Relaxed structures from a DFT study of Fe (Im-3m); in shear on (112) along [-1-11]

They can include metastable forms, forms that only their symmetry keeps from distorting, and reference structures, such as a clean host or a free molecule. Many lattices were held, and may come from another functional.

The crystal (Fe, net moment 2.1 μB), relaxed in PBEsol with its shear strain held at 1.4% and its other strains free:
{"group": "C2/m", "cell": {"a": 2.81, "b": 3.936, "c": 2.408, "beta": 125.53}, "sites": [["Fe", "2a", 0, 0, 0]]}

The crystal (Fe, net moment 2.1 μB), relaxed in PBEsol with its shear strain held at 3.5% and its other strains free:
{"group": "C2/m", "cell": {"a": 2.843, "b": 3.927, "c": 2.399, "beta": 125.97}, "sites": [["Fe", "2a", 0, 0, 0]]}

The crystal (Fe, net moment 2.1 μB), relaxed in PBEsol with its shear strain held at 7% and its other strains free:
{"group": "C2/m", "cell": {"a": 2.901, "b": 3.913, "c": 2.389, "beta": 126.82}, "sites": [["Fe", "2a", 0, 0, 0]]}

The crystal (Fe, net moment 2.1 μB), relaxed in PBEsol with its shear strain held at 10.5% and its other strains free:
{"group": "C2/m", "cell": {"a": 2.961, "b": 3.902, "c": 2.384, "beta": 127.75}, "sites": [["Fe", "2a", 0, 0, 0]]}

The crystal (Fe, net moment 2.2 μB), relaxed in PBEsol with its shear strain held at 14% and its other strains free:
{"group": "C2/m", "cell": {"a": 3.025, "b": 3.892, "c": 2.383, "beta": 128.75}, "sites": [["Fe", "2a", 0, 0, 0]]}

The crystal (Fe, net moment 2.2 μB), relaxed in PBEsol with its shear strain held at 17.5% and its other strains free:
{"group": "C2/m", "cell": {"a": 3.086, "b": 3.886, "c": 2.383, "beta": 129.79}, "sites": [["Fe", "2a", 0, 0, 0]]}

The crystal (Fe, net moment 2.2 μB), relaxed in PBEsol with its shear strain held at 21% and its other strains free:
{"group": "C2/m", "cell": {"a": 3.143, "b": 3.893, "c": 2.381, "beta": 130.87}, "sites": [["Fe", "2a", 0, 0, 0]]}

The crystal (Fe, net moment 2.2 μB), relaxed in PBEsol with its shear strain held at 24.5% and its other strains free:
{"group": "C2/m", "cell": {"a": 3.199, "b": 3.908, "c": 2.38, "beta": 131.97}, "sites": [["Fe", "2a", 0, 0, 0]]}

The crystal (Fe, net moment 2.2 μB), relaxed in PBEsol with its shear strain held at 18.97% and its other strains free:
{"group": "C2/m", "cell": {"a": 3.11, "b": 3.889, "c": 2.381, "beta": 130.24}, "sites": [["Fe", "2a", 0, 0, 0]]}

The crystal (Fe, net moment 2.6 μB), relaxed in r2SCAN with its shear strain held at 1.4% and its other strains free:
{"group": "C2/m", "cell": {"a": 2.887, "b": 4.038, "c": 2.474, "beta": 125.57}, "sites": [["Fe", "2a", 0, 0, 0]]}

The crystal (Fe, net moment 2.6 μB), relaxed in r2SCAN with its shear strain held at 3.5% and its other strains free:
{"group": "C2/m", "cell": {"a": 2.923, "b": 4.025, "c": 2.468, "beta": 126.06}, "sites": [["Fe", "2a", 0, 0, 0]]}

The crystal (Fe, net moment 2.6 μB), relaxed in r2SCAN with its shear strain held at 7% and its other strains free:
{"group": "C2/m", "cell": {"a": 2.981, "b": 4.014, "c": 2.458, "beta": 126.97}, "sites": [["Fe", "2a", 0, 0, 0]]}

The crystal (Fe, net moment 2.6 μB), relaxed in r2SCAN with its shear strain held at 10.5% and its other strains free:
{"group": "C2/m", "cell": {"a": 3.037, "b": 4.015, "c": 2.448, "beta": 127.98}, "sites": [["Fe", "2a", 0, 0, 0]]}

The crystal (Fe, net moment 2.7 μB), relaxed in r2SCAN with its shear strain held at 14% and its other strains free:
{"group": "C2/m", "cell": {"a": 3.098, "b": 4.012, "c": 2.444, "beta": 128.98}, "sites": [["Fe", "2a", 0, 0, 0]]}

The crystal (Fe, net moment 2.7 μB), relaxed in r2SCAN with its shear strain held at 17.5% and its other strains free:
{"group": "C2/m", "cell": {"a": 3.16, "b": 4.01, "c": 2.442, "beta": 130.0}, "sites": [["Fe", "2a", 0, 0, 0]]}

The crystal (Fe, net moment 2.7 μB), relaxed in r2SCAN with its shear strain held at 21% and its other strains free:
{"group": "C2/m", "cell": {"a": 3.221, "b": 4.01, "c": 2.442, "beta": 131.03}, "sites": [["Fe", "2a", 0, 0, 0]]}

The crystal (Fe, net moment 2.7 μB), relaxed in r2SCAN with its shear strain held at 24.5% and its other strains free:
{"group": "C2/m", "cell": {"a": 3.281, "b": 4.012, "c": 2.442, "beta": 132.06}, "sites": [["Fe", "2a", 0, 0, 0]]}

The crystal (Fe, net moment 2.7 μB), relaxed in r2SCAN with its shear strain held at 18.9% and its other strains free:
{"group": "C2/m", "cell": {"a": 3.184, "b": 4.01, "c": 2.442, "beta": 130.41}, "sites": [["Fe", "2a", 0, 0, 0]]}

The crystal (Fe, net moment 2.2 μB), relaxed in RPBE with its shear strain held at 1.4% and its other strains free:
{"group": "C2/m", "cell": {"a": 2.882, "b": 4.041, "c": 2.47, "beta": 125.51}, "sites": [["Fe", "2a", 0, 0, 0]]}

The crystal (Fe, net moment 2.2 μB), relaxed in RPBE with its shear strain held at 3.5% and its other strains free:
{"group": "C2/m", "cell": {"a": 2.917, "b": 4.033, "c": 2.461, "beta": 125.94}, "sites": [["Fe", "2a", 0, 0, 0]]}

The crystal (Fe, net moment 2.3 μB), relaxed in RPBE with its shear strain held at 7% and its other strains free:
{"group": "C2/m", "cell": {"a": 2.979, "b": 4.018, "c": 2.453, "beta": 126.78}, "sites": [["Fe", "2a", 0, 0, 0]]}

The crystal (Fe, net moment 2.3 μB), relaxed in RPBE with its shear strain held at 10.5% and its other strains free:
{"group": "C2/m", "cell": {"a": 3.041, "b": 4.011, "c": 2.448, "beta": 127.73}, "sites": [["Fe", "2a", 0, 0, 0]]}

The crystal (Fe, net moment 2.4 μB), relaxed in RPBE with its shear strain held at 17.5% and its other strains free:
{"group": "C2/m", "cell": {"a": 3.17, "b": 4.042, "c": 2.45, "beta": 129.91}, "sites": [["Fe", "2a", 0, 0, 0]]}

The crystal (Fe, net moment 2.3 μB), relaxed in RPBE with its shear strain held at 12.25% and its other strains free:
{"group": "C2/m", "cell": {"a": 3.073, "b": 4.015, "c": 2.447, "beta": 128.26}, "sites": [["Fe", "2a", 0, 0, 0]]}

The crystal (Fe, net moment 2.4 μB), relaxed in RPBE with its shear strain held at 14% and its other strains free:
{"group": "C2/m", "cell": {"a": 3.105, "b": 4.029, "c": 2.447, "beta": 128.82}, "sites": [["Fe", "2a", 0, 0, 0]]}

The crystal (Fe, net moment 2.5 μB), relaxed in RPBE with its shear strain held at 21% and its other strains free:
{"group": "C2/m", "cell": {"a": 3.232, "b": 4.046, "c": 2.451, "beta": 130.97}, "sites": [["Fe", "2a", 0, 0, 0]]}
